Relaxed structures from a DFT study of one Au atom on free-standing monolayer h-BN with a six-atom hole (one ring)

They can include metastable forms and reference structures, such as a clean host or a free molecule. Learned potentials proposed many of the starting structures, and made any amorphous part.

A slab (AuB33N33, net moment 1 μB), relaxed in r2SCAN+rVV10:
67
Lattice="14.9964 0 0 -7.4982 12.9873 0 0 0 14" pbc="T T F"
Au 0.744 0.432 6.995
N 3.741 0.723 6.994
N 6.238 0.718 6.996
N 8.728 0.712 6.999
N 11.217 0.69 7.001
B 4.988 1.44 6.999
B 7.476 1.435 7.004
B 9.945 1.439 7.007
B 2.527 1.46 6.996
B 12.195 1.599 7.007
N 0.006 2.852 6.999
N 2.496 2.88 6.996
N 4.993 2.884 7.005
N 7.489 2.882 7.015
N 9.986 2.883 7.018
N 12.506 2.9 7.013
B -1.169 3.584 7.004
B 1.211 3.575 6.995
B 3.74 3.601 7
B 6.235 3.601 7.012
B 8.728 3.605 7.021
B 11.219 3.631 7.018
N -1.25 5.042 7.001
N 1.243 5.042 6.991
N 3.74 5.045 6.998
N 6.239 5.046 7.014
N 8.74 5.047 7.025
N 11.241 5.053 7.019
B -2.488 5.77 7.008
B 0 5.766 6.992
B 2.483 5.764 6.99
B 4.98 5.759 7.004
B 7.485 5.758 7.019
B 9.99 5.769 7.021
N -2.506 7.212 7
N -0.008 7.211 6.984
N 2.489 7.212 6.983
N 4.98 7.204 6.998
N 7.489 7.208 7.014
N 9.995 7.21 7.016
B -3.746 7.949 7.005
B -1.252 7.936 6.988
B 1.238 7.933 6.979
B 3.728 7.944 6.987
B 6.218 7.895 7.003
B 8.754 7.902 7.013
N -3.757 9.385 6.997
N -1.258 9.376 6.982
N 1.236 9.373 6.975
N 3.737 9.382 6.982
N 6.205 9.371 6.996
N 8.764 9.382 7.006
B 7.482 9.764 7
B -2.506 10.106 6.988
B -0.01 10.094 6.978
B 2.485 10.094 6.978
B -4.98 10.184 6.999
B 4.957 10.185 6.988
N -2.511 11.544 6.987
N -0.009 11.539 6.982
N 2.494 11.534 6.983
N -5.026 11.568 6.994
N 5.041 11.57 6.99
B 1.245 12.245 6.987
B 3.8 12.19 6.99
B -3.797 12.25 6.992
B -1.266 12.257 6.988

A slab (AuB33N33, net moment 1 μB), relaxed in r2SCAN+rVV10:
67
Lattice="14.9964 0 0 -7.4982 12.9873 0 0 0 14" pbc="T T F"
Au 14.238 0.441 7.017
N 3.764 0.697 6.964
N 6.253 0.72 6.99
N 8.744 0.725 7.02
N 11.24 0.731 7.035
B 5.035 1.447 6.983
B 7.505 1.443 7.009
B 9.993 1.447 7.029
B 12.455 1.468 7.027
B 2.785 1.606 6.976
N -0.022 2.86 7.007
N 2.475 2.907 6.991
N 4.994 2.89 6.996
N 7.492 2.889 7.016
N 9.988 2.891 7.028
N 12.485 2.887 7.023
B -1.227 3.583 7.011
B 1.154 3.591 7.001
B 3.761 3.639 6.999
B 6.253 3.613 7.01
B 8.745 3.608 7.022
B 11.241 3.609 7.022
N -1.258 5.05 7.004
N 1.234 5.05 7.003
N 3.74 5.06 7.009
N 6.241 5.054 7.017
N 8.741 5.053 7.018
N 11.241 5.052 7.012
B -2.499 5.772 7.001
B -0.016 5.773 7.001
B 2.472 5.777 7.008
B 4.99 5.776 7.016
B 7.495 5.765 7.017
B 10 5.766 7.009
N -2.505 7.219 6.988
N -0.007 7.219 6.997
N 2.49 7.22 7.013
N 4.985 7.218 7.021
N 7.492 7.216 7.013
N 10 7.212 6.995
B -1.254 7.94 6.988
B 1.237 7.944 7.005
B 6.227 7.91 7.02
B 8.763 7.902 6.997
B -3.744 7.952 6.983
B 3.731 7.957 7.02
N -3.752 9.389 6.969
N -1.252 9.38 6.981
N 1.242 9.384 7.007
N 3.742 9.393 7.025
N 6.217 9.389 7.023
N 8.776 9.378 6.984
B 7.499 9.771 7.002
B -2.5 10.101 6.971
B -0.005 10.102 6.994
B 2.49 10.114 7.019
B -4.973 10.192 6.97
B 4.964 10.192 7.029
N -2.509 11.542 6.967
N -0.007 11.546 6.996
N -5.057 11.577 6.962
N 2.496 11.551 7.024
N 5.01 11.575 7.038
B -3.815 12.197 6.963
B -1.261 12.253 6.983
B 1.25 12.264 7.014
B 3.782 12.258 7.033
